Relaxed structures from a DFT study of the asymmetric 52.2° grain boundary (3 -4 0)/(2 -11 10) (Σ75) in CsCl-type NiAl

They can include metastable forms and reference structures, such as a clean host or a free molecule. Learned potentials proposed many of the starting structures, and made any amorphous part.

A form of the boundary (167 Al and 167 Ni atoms), relaxed in r2SCAN:
334
Lattice="8.5913 0 -0.0011 -2.8638 14.3188 -0.001 -1.0946 1.9652 32.4918" pbc="T T T"
Ni -1.432 7.159 0
Ni 1.432 7.162 -0.003
Ni 4.291 7.154 0.003
Al -0.004 5.165 0.377
Al 2.866 5.163 0.38
Al 5.723 5.162 0.379
Ni 1.427 3.166 0.733
Ni 4.296 3.16 0.744
Ni 7.157 3.166 0.752
Al -0.005 1.159 0.939
Al 2.861 1.161 0.931
Al 5.732 1.158 0.936
Ni 1.432 13.45 1.045
Ni 4.304 13.443 1.048
Ni -1.436 13.439 1.054
Al -0.004 11.419 1.271
Al 2.87 11.425 1.281
Al 5.734 11.42 1.284
Ni -1.429 9.409 1.639
Ni 1.428 9.43 1.638
Ni 4.3 9.426 1.627
Al 0.002 7.434 2.009
Al 2.858 7.437 2.005
Al 5.728 7.432 2.008
Ni 7.157 5.438 2.387
Ni 1.427 5.45 2.386
Ni 4.29 5.456 2.406
Al 2.852 3.46 2.748
Al 0.001 3.453 2.752
Al 5.725 3.455 2.757
Ni 1.435 1.445 2.941
Ni 4.3 1.438 2.949
Ni 7.148 1.439 2.974
Al 0.007 13.729 3.042
Al 2.871 13.719 3.045
Al 5.722 13.726 3.061
Ni -1.419 11.707 3.25
Ni 1.423 11.708 3.223
Ni 4.309 11.69 3.26
Al 2.848 9.707 3.638
Al 0.012 9.705 3.658
Al 5.74 9.706 3.652
Ni -1.431 7.705 4.017
Ni 1.43 7.712 4.035
Ni 4.291 7.743 3.996
Al -0.005 5.719 4.4
Al 2.873 5.715 4.414
Al 5.704 5.721 4.408
Ni 4.277 3.747 4.815
Ni 7.179 3.738 4.832
Ni 1.392 3.743 4.864
Al -0.02 1.735 4.967
Al 5.718 1.729 5.001
Al 2.873 1.764 4.962
Ni -1.399 14.048 4.993
Ni 1.446 14.007 5.011
Ni 4.266 14.009 5.044
Al 0.013 11.981 5.227
Al 2.844 11.957 5.194
Al 5.792 11.971 5.229
Ni 4.256 9.935 5.648
Ni -1.385 9.998 5.687
Ni 1.458 9.96 5.746
Al -0.012 8.022 6.026
Al 2.842 7.97 6.015
Al 5.742 7.976 6.002
Ni 1.434 5.997 6.372
Ni 7.137 5.992 6.375
Ni 4.297 5.979 6.534
Al 5.709 4.005 6.786
Al 2.816 4.003 6.886
Al -2.824 14.195 6.932
Ni 1.408 1.93 6.971
Ni 4.315 12.18 7
Al 0.017 14.323 6.954
Ni 7.123 1.898 7.093
Ni 4.302 2.06 7.051
Al -0.051 3.956 7.065
Ni 1.429 12.205 7.102
Al 2.831 14.181 7.075
Ni -1.313 12.292 7.217
Al 5.71 10.227 7.591
Al -0.015 10.373 7.783
Ni 4.284 8.284 7.869
Al 2.865 10.37 7.919
Ni -1.478 8.398 8.018
Ni 1.416 8.368 8.006
Al -0.016 6.465 8.235
Al 5.786 6.137 8.598
Al 2.954 6.476 8.594
Ni 4.165 4.157 8.959
Al 5.629 12.298 8.963
Ni 3.128 12.648 9.036
Ni -1.516 14.243 8.986
Al 2.769 1.937 9.087
Al 0.77 13.191 9.102
Ni 5.045 0.939 9.179
Ni 0.235 2.444 9.227
Al 4.538 14.743 9.166
Al 6.389 3.015 9.253
Al 1.629 4.434 9.626
Ni -0.782 4.885 9.755
Ni -1.881 10.244 9.992
Al 5.055 8.404 10.076
Ni 2.711 8.918 10.054
Ni 1.174 6.84 10.158
Ni -1.397 7.349 10.191
Al 0.264 9.145 10.18
Al 3.867 10.95 10.531
Ni 1.364 11.397 10.554
Al -1.048 12.416 10.782
Ni 5.038 13.148 11.002
Al 2.65 13.731 11.026
Ni 0.251 14.556 11.022
Al 0.764 0.829 11.137
Ni 6.93 1.487 11.232
Al 4.577 2.166 11.225
Ni 2.207 2.805 11.417
Al -0.156 3.386 11.533
Ni 6.041 4.095 11.497
Al 3.727 4.79 11.453
Al 2.841 7.32 11.934
Ni 1.368 5.289 11.977
Al -0.965 5.951 11.961
Ni 5.253 6.689 11.968
Al -1.869 8.678 12.173
Ni 0.456 7.903 12.28
Ni 4.293 9.275 12.263
Al 1.926 9.922 12.357
Ni -0.423 10.621 12.351
Al 5.736 11.315 12.51
Ni 3.295 12.012 12.695
Al 0.851 12.724 12.749
Ni -1.58 13.45 12.901
Al 4.614 14.146 13.068
Ni 2.204 14.823 13.095
Al 2.717 1.143 13.23
Ni 0.321 1.798 13.369
Al 6.532 2.488 13.411
Ni 4.184 3.171 13.421
Al 1.826 3.743 13.69
Ni -0.545 4.404 13.797
Al 5.667 5.094 13.778
Ni 3.321 5.743 13.807
Al 0.913 6.377 14.085
Ni -1.475 7.076 14.1
Al 4.733 7.725 14.126
Ni 2.346 8.364 14.209
Al -0.038 9.09 14.327
Ni 6.162 9.73 14.322
Al 3.778 10.38 14.45
Ni 1.401 11.101 14.533
Al -1.001 11.739 14.627
Ni 5.196 12.407 14.718
Al 2.773 13.129 14.839
Ni 0.385 13.776 14.982
Al -1.995 14.435 15.1
Ni 4.194 15.163 15.203
Al 4.667 1.509 15.288
Ni 2.288 2.126 15.466
Al -0.086 2.807 15.578
Ni 6.129 3.515 15.623
Al 3.736 4.146 15.712
Ni 1.345 4.787 15.912
Al -1.036 5.493 15.963
Ni 5.167 6.132 15.984
Al 2.793 6.79 16.084
Ni 0.417 7.496 16.197
Al 6.61 8.14 16.245
Ni 4.212 8.785 16.295
Al 1.836 9.491 16.408
Ni -0.538 10.148 16.508
Al 5.665 10.788 16.529
Ni 3.284 11.494 16.58
Al 0.893 12.135 16.78
Ni -1.501 12.766 16.869
Al 4.715 13.474 16.914
Ni 2.341 14.155 17.025
Al -0.038 14.772 17.204
Ni 0.434 1.118 17.288
Al 6.624 1.846 17.391
Ni 4.244 2.504 17.51
Al 1.855 3.152 17.653
Ni -0.568 3.874 17.774
Al 5.629 4.542 17.865
Ni 3.228 5.18 17.959
Al 0.85 5.901 18.042
Ni -1.533 6.551 18.17
Al 4.666 7.191 18.165
Ni 2.283 7.917 18.283
Al -0.104 8.556 18.366
Ni 6.104 9.205 18.392
Al 3.715 9.904 18.407
Ni 1.308 10.538 18.685
Al -1.038 11.186 18.714
Ni 5.174 11.877 18.695
Al 2.802 12.538 18.802
Ni 0.444 13.11 19.071
Al -1.904 13.793 19.081
Ni 4.307 14.482 19.123
Al 1.912 15.138 19.262
Ni 2.424 1.458 19.397
Al 0.015 2.135 19.424
Ni 6.209 2.831 19.591
Al 3.778 3.557 19.742
Ni 1.334 4.268 19.797
Al -1.108 4.966 19.982
Ni 5.052 5.66 20.14
Al 2.703 6.359 20.135
Ni 0.335 7.006 20.228
Ni 4.172 8.378 20.212
Al 6.498 7.603 20.319
Ni -0.624 9.592 20.524
Al 5.594 10.33 20.531
Ni 3.26 10.992 20.515
Al 1.788 8.961 20.558
Al 0.902 11.491 21.039
Ni -1.413 12.186 20.994
Al 4.785 12.895 20.959
Ni 2.421 13.475 21.075
Al 0.051 14.114 21.267
Ni -2.302 14.794 21.26
Al 3.864 15.452 21.355
Ni 4.378 1.725 21.47
Al 1.978 2.549 21.466
Ni -0.409 3.133 21.49
Al 5.676 3.865 21.71
Ni 3.264 4.884 21.938
Al 0.762 5.331 21.961
Al 4.365 7.136 22.312
Ni 6.025 8.932 22.301
Ni 3.455 9.441 22.333
Ni 1.917 7.363 22.438
Al -0.426 7.877 22.416
Ni 6.51 6.037 22.5
Ni 5.411 11.396 22.737
Al 3 11.847 22.866
Al -1.761 13.266 23.239
Al 0.091 1.538 23.326
Ni 4.393 13.837 23.265
Ni -0.416 15.342 23.313
Al 3.858 3.09 23.39
Al 1.859 14.343 23.405
Ni 6.145 2.038 23.506
Ni 1.501 3.633 23.455
Al -1 3.983 23.529
Ni 0.463 12.124 23.533
Al 1.674 9.805 23.897
Al -1.158 10.143 23.894
Al 4.645 9.816 24.257
Ni 3.213 7.913 24.486
Ni 6.107 7.883 24.474
Al 1.764 5.911 24.573
Ni 0.344 7.997 24.623
Al 4.644 5.908 24.709
Al -1.082 6.054 24.901
Ni 5.941 3.988 25.274
Al 1.797 2.1 25.417
Ni 3.199 4.075 25.39
Al 4.679 12.325 25.427
Ni 0.326 14.22 25.441
Ni -2.494 14.382 25.399
Al 4.611 1.958 25.538
Ni 0.314 4.101 25.492
Ni 3.221 14.351 25.521
Al 7.452 2.086 25.56
Al 1.812 12.277 25.606
Al -1.08 12.275 25.705
Ni 0.332 10.301 25.958
Ni -2.508 10.289 26.116
Ni 3.195 10.284 26.12
Al -1.113 8.304 26.49
Al 1.787 8.31 26.477
Al 4.64 8.259 26.466
Ni 3.17 6.321 26.745
Ni 0.372 6.346 26.844
Ni 6.014 6.283 26.805
Al -1.163 4.31 27.263
Al 1.785 4.324 27.298
Al 4.615 4.3 27.265
Ni 0.362 2.271 27.448
Ni 6.028 2.233 27.498
Ni 3.183 2.274 27.481
Al 1.756 14.516 27.53
Al 4.648 14.546 27.525
Al -1.089 14.551 27.491
Ni 3.237 12.538 27.628
Ni -2.551 12.543 27.66
Ni 0.351 12.534 27.677
Al -1.076 10.56 28.084
Al 1.755 10.565 28.078
Al 4.634 10.562 28.092
Ni 0.338 8.538 28.496
Ni 3.198 8.569 28.457
Ni 6.059 8.576 28.475
Al -1.112 6.575 28.84
Al 4.616 6.576 28.834
Al 1.781 6.574 28.854
Ni 0.32 4.591 29.232
Ni 6.048 4.574 29.242
Ni 3.206 4.573 29.269
Al -1.094 2.555 29.431
Al 1.758 2.562 29.447
Al 4.621 2.552 29.45
Ni -2.52 14.842 29.517
Ni 0.329 14.843 29.543
Ni 3.194 14.836 29.55
Al -1.096 12.826 29.735
Al 1.777 12.821 29.744
Al 4.627 12.827 29.739
Ni -2.529 10.843 30.105
Ni 0.339 10.825 30.086
Ni 3.201 10.831 30.105
Al -1.099 8.849 30.484
Al 1.771 8.844 30.486
Al 4.627 8.847 30.483
Ni 0.328 6.855 30.865
Ni 3.2 6.851 30.854
Ni 6.057 6.872 30.853
Al -1.106 4.861 31.207
Al 1.759 4.856 31.211
Al 4.633 4.861 31.221
Ni 0.324 2.838 31.444
Ni 3.196 2.831 31.447
Ni 6.064 2.842 31.438
Al -1.103 15.123 31.556
Al 1.768 15.12 31.561
Al 4.633 15.122 31.553
Ni -2.529 13.115 31.74
Ni 0.332 13.121 31.748
Ni 3.201 13.114 31.759
Al -1.095 11.118 32.113
Al 1.763 11.118 32.112
Al 4.633 11.116 32.115

A form of the boundary (167 Al and 167 Ni atoms), relaxed in r2SCAN:
334
Lattice="8.5913 0 -0.0027 -2.8638 14.3188 0.0091 0.1392 2.7169 32.5689" pbc="T T T"
Ni 4.284 7.181 0.003
Al -0.003 5.156 0.325
Al 2.877 5.154 0.334
Al 5.718 5.158 0.332
Ni 1.432 3.155 0.683
Ni 4.303 3.155 0.702
Ni 7.157 3.159 0.704
Al 0 1.152 0.917
Al 2.867 1.158 0.924
Al 5.735 1.156 0.927
Ni -1.42 13.436 1.069
Ni 4.293 13.433 1.053
Ni 1.436 13.458 1.071
Al -0.004 11.428 1.321
Al 2.859 11.433 1.33
Al 5.736 11.429 1.332
Ni -1.427 9.427 1.691
Ni 1.424 9.418 1.696
Ni 4.278 9.429 1.689
Al -0.001 7.432 1.996
Al 2.846 7.427 1.996
Al 5.713 7.441 2
Ni 1.441 5.42 2.311
Ni 7.131 5.447 2.324
Ni 4.295 5.433 2.382
Al 0.005 3.441 2.704
Al 2.855 3.44 2.692
Al 5.749 3.443 2.706
Ni 7.196 1.441 2.958
Ni 1.426 1.453 2.952
Ni 4.306 1.454 2.957
Al 5.734 13.72 3.039
Al 0.037 13.738 3.065
Al 2.869 13.742 3.073
Ni -1.414 11.712 3.338
Ni 1.412 11.717 3.286
Ni 4.311 11.719 3.315
Al 0.019 9.721 3.703
Al 2.821 9.727 3.696
Al 5.7 9.745 3.673
Ni -1.453 7.743 3.988
Ni 1.421 7.707 4.029
Ni 4.239 7.763 3.976
Al -0.055 5.728 4.255
Al 2.883 5.71 4.375
Al 5.67 5.723 4.398
Ni 4.295 3.682 4.697
Ni 1.427 3.722 4.771
Ni 7.222 3.748 4.791
Ni -1.383 14.019 4.923
Al 2.862 1.739 4.981
Al 5.796 1.732 4.955
Ni 4.321 13.972 4.999
Al 0.028 1.677 5.061
Ni 1.464 14.067 5.108
Al 2.85 12.01 5.214
Al 0.016 11.999 5.334
Al 5.851 12.052 5.372
Ni -1.453 10.007 5.647
Ni 4.201 9.989 5.702
Al 5.651 8.069 5.904
Ni 1.46 10.064 5.855
Al -0.04 8.108 6.036
Ni 1.263 5.99 6.121
Al 2.789 7.946 6.069
Ni 7.135 6.042 6.267
Al 5.793 3.94 6.745
Al 2.935 4.113 6.833
Ni 4.327 2 6.916
Al 0.113 4.035 6.957
Ni 4.307 12.147 7.029
Al -0.185 14.145 6.97
Ni 5.822 14.183 6.97
Ni 1.505 1.979 7.079
Ni 7.292 2.099 7.096
Al 3.099 14.343 7.058
Ni 1.56 12.374 7.156
Al 4.991 6.269 7.674
Al 5.657 10.216 7.687
Al -0.188 10.498 7.738
Ni 2.635 6.352 8.016
Ni 6.763 8.062 7.983
Ni 4.049 8.463 8.028
Al 0.052 6.551 8.111
Ni 1.403 8.655 8.138
Al 2.82 10.632 8.177
Al 6.19 12.559 8.654
Al 8.014 0.804 9.042
Ni 4.736 4.198 9.001
Ni 3.674 13.077 9.041
Al 1.358 13.767 9.038
Ni 5.654 1.478 9.11
Al 3.23 2.12 9.085
Ni -1.101 14.511 9.101
Al 7.107 3.459 9.314
Ni 0.85 2.791 9.391
Al 2.41 4.676 9.658
Al 6.425 6.051 9.848
Ni -1.607 10.575 9.884
Ni 0.095 5.251 9.99
Ni 4.053 6.682 9.971
Al 1.69 7.28 10.086
Ni -0.613 7.97 10.108
Al 5.468 8.662 10.059
Ni 3.058 9.308 10.265
Al 0.732 10.009 10.262
Al 4.484 11.306 10.472
Ni 2.058 12.027 10.681
Al -0.472 12.694 10.678
Ni 5.684 13.477 10.87
Al 3.298 14.194 11.019
Ni 0.857 14.855 11.049
Al 1.38 1.166 11.213
Ni 7.578 1.847 11.221
Al 5.235 2.51 11.256
Ni 2.907 3.105 11.448
Al 0.546 3.705 11.667
Ni 6.785 4.424 11.685
Al 4.403 5.073 11.681
Ni 2.024 5.693 11.898
Al -0.362 6.436 11.993
Ni 5.831 7.089 11.983
Al 3.47 7.73 12.116
Ni 1.089 8.425 12.171
Al -1.299 9.123 12.153
Ni 4.897 9.723 12.293
Al 2.521 10.411 12.431
Ni 0.135 11.119 12.445
Al 6.311 11.739 12.55
Ni 3.935 12.431 12.686
Al 1.493 13.136 12.809
Ni -0.92 13.766 12.903
Al 5.28 14.48 13.053
Ni 2.89 15.186 13.148
Al 3.376 1.484 13.269
Ni 0.996 2.125 13.448
Al 7.209 2.822 13.478
Ni 4.849 3.498 13.501
Al 2.456 4.113 13.689
Ni 0.07 4.82 13.814
Al 6.27 5.497 13.841
Ni 3.872 6.113 13.92
Al 1.502 6.815 14.041
Ni -0.893 7.51 14.092
Al 5.324 8.135 14.177
Ni 2.928 8.801 14.273
Al 0.56 9.495 14.336
Ni 6.767 10.13 14.367
Al 4.389 10.792 14.507
Ni 2.015 11.494 14.612
Al -0.387 12.136 14.692
Ni 5.812 12.785 14.783
Al 3.424 13.494 14.896
Ni 1.047 14.15 15.037
Al -1.356 14.789 15.138
Ni 4.842 15.516 15.246
Al 5.302 1.877 15.338
Ni 2.901 2.502 15.485
Al 0.526 3.203 15.594
Ni 6.73 3.899 15.656
Al 4.341 4.521 15.743
Ni 1.951 5.202 15.868
Al -0.431 5.897 15.97
Ni 5.77 6.528 16.036
Al 3.397 7.185 16.115
Ni 1.025 7.886 16.205
Al 7.224 8.527 16.281
Ni 4.832 9.168 16.363
Al 2.46 9.869 16.452
Ni 0.087 10.527 16.531
Al 6.288 11.158 16.597
Ni 3.906 11.853 16.699
Al 1.516 12.534 16.824
Ni -0.874 13.156 16.912
Al 5.331 13.851 16.974
Ni 2.956 14.553 17.082
Al 0.555 15.178 17.23
Ni 1.015 1.538 17.321
Al 7.213 2.265 17.429
Ni 4.809 2.904 17.53
Al 2.432 3.561 17.671
Ni 0.045 4.27 17.785
Al 6.243 4.918 17.876
Ni 3.842 5.56 17.955
Al 1.467 6.262 18.06
Ni -0.91 6.924 18.201
Al 5.296 7.56 18.231
Ni 2.929 8.253 18.294
Al 0.532 8.919 18.391
Ni 6.749 9.544 18.476
Al 4.354 10.239 18.526
Ni 1.985 10.942 18.647
Al -0.414 11.557 18.727
Ni 5.786 12.235 18.753
Al 3.4 12.941 18.879
Ni 1.008 13.556 19.066
Al -1.352 14.233 19.089
Ni 4.861 14.93 19.12
Al 2.481 15.57 19.298
Ni 2.966 1.868 19.42
Al 0.577 2.574 19.515
Ni 6.776 3.289 19.665
Al 4.364 3.918 19.759
Ni 1.921 4.623 19.881
Al -0.455 5.315 20.017
Ni 5.721 5.935 20.122
Al 3.336 6.643 20.136
Ni 0.96 7.331 20.274
Al 7.156 7.931 20.415
Ni 4.768 8.629 20.397
Al 2.386 9.324 20.452
Ni 0.025 9.966 20.584
Al 6.219 10.618 20.574
Ni 3.832 11.362 20.669
Al 1.453 11.981 20.886
Ni -0.929 12.63 20.882
Al 5.311 13.349 20.901
Ni 2.949 13.95 21.12
Al 0.621 14.545 21.311
Ni -1.722 15.207 21.346
Al 4.477 15.888 21.354
Ni 4.999 2.199 21.518
Al 2.558 2.86 21.548
Ni 0.173 3.577 21.697
Al 6.329 4.36 21.889
Ni 3.798 5.027 21.887
Al 1.372 5.749 22.095
Al 5.125 7.046 22.305
Ni 2.798 7.747 22.303
Al 0.388 8.392 22.509
Ni 6.47 9.084 22.46
Al 4.166 9.774 22.482
Ni 1.804 10.372 22.596
Ni 5.762 11.803 22.577
Ni 7.463 6.479 22.683
Al -0.568 11.003 22.719
Al 3.446 12.378 22.91
Ni 5.007 14.264 23.176
Al -1.251 13.596 23.253
Ni 6.957 2.543 23.467
Al 4.498 3.288 23.529
Ni 2.183 3.978 23.527
Al 2.627 14.934 23.483
Ni 0.203 15.577 23.457
Al -2.158 16.251 23.526
Ni 1.121 12.857 23.567
Al -0.333 4.495 23.914
Al 3.036 6.422 24.391
Ni 4.454 8.4 24.429
Ni 1.807 8.592 24.539
Al 5.805 10.503 24.456
Ni -0.907 8.992 24.584
Ni 3.222 10.703 24.551
Al 6.044 6.557 24.829
Al 0.199 6.838 24.88
Al 0.866 10.785 24.893
Ni 4.297 4.68 25.411
Al 2.758 2.712 25.509
Ni 1.55 4.908 25.538
Ni -1.436 14.956 25.471
Ni 4.352 15.075 25.488
Ni 0.034 2.871 25.597
Al 6.041 2.91 25.597
Al 5.743 13.019 25.611
Al 2.922 12.941 25.735
Ni 1.529 15.055 25.651
Al 0.063 13.114 25.823
Ni -1.279 11.013 26.3
Ni 4.594 11.065 26.446
Al 5.897 8.946 26.531
Al 3.068 9.109 26.498
Ni 4.396 6.99 26.713
Al 0.205 8.985 26.663
Ni 7.309 7.047 26.92
Ni 1.655 7.065 26.866
Al 0.006 5.002 27.196
Al 5.841 5.055 27.234
Al 3.007 5.045 27.354
Ni 4.392 2.988 27.459
Al 5.828 15.378 27.506
Ni 7.24 3.036 27.645
Ni 1.536 3.083 27.568
Al 0.061 15.323 27.613
Al 2.995 15.315 27.587
Ni -1.366 13.306 27.777
Ni 4.43 13.332 27.796
Ni 1.562 13.373 27.871
Al 0.187 11.332 28.169
Al 2.973 11.344 28.193
Al 5.911 11.327 28.313
Ni 4.435 9.348 28.538
Ni 1.618 9.291 28.592
Ni 7.31 9.312 28.579
Al 0.157 7.309 28.895
Al 3.035 7.328 28.871
Al 5.838 7.334 28.865
Ni 7.271 5.343 29.229
Ni 1.545 5.336 29.252
Ni 4.444 5.338 29.281
Al 0.123 3.334 29.528
Al 2.988 3.312 29.494
Al 5.819 3.317 29.502
Ni -1.339 15.614 29.609
Ni 1.551 15.6 29.61
Ni 4.43 15.601 29.615
Al 0.107 13.612 29.861
Al 3.001 13.614 29.875
Al 5.851 13.613 29.863
Ni -1.274 11.607 30.243
Ni 1.562 11.622 30.186
Ni 4.416 11.635 30.256
Al 0.144 9.613 30.567
Al 3.011 9.627 30.571
Al 5.858 9.622 30.572
Ni 1.579 7.625 30.879
Ni 4.433 7.636 30.871
Ni 7.284 7.627 30.876
Al 0.121 5.625 31.235
Al 2.998 5.622 31.237
Al 5.861 5.626 31.247
Ni 1.564 3.621 31.515
Ni 4.421 3.596 31.496
Ni 7.276 3.618 31.498
Al 0.122 15.899 31.641
Al 2.99 15.897 31.643
Al 5.857 15.902 31.651
Ni -1.301 13.895 31.863
Ni 1.553 13.899 31.865
Ni 4.425 13.899 31.885
Al 0.138 11.897 32.236
Al 2.979 11.9 32.233
Al 5.86 11.899 32.242
Ni -1.293 9.876 32.569
Ni 1.573 9.874 32.564
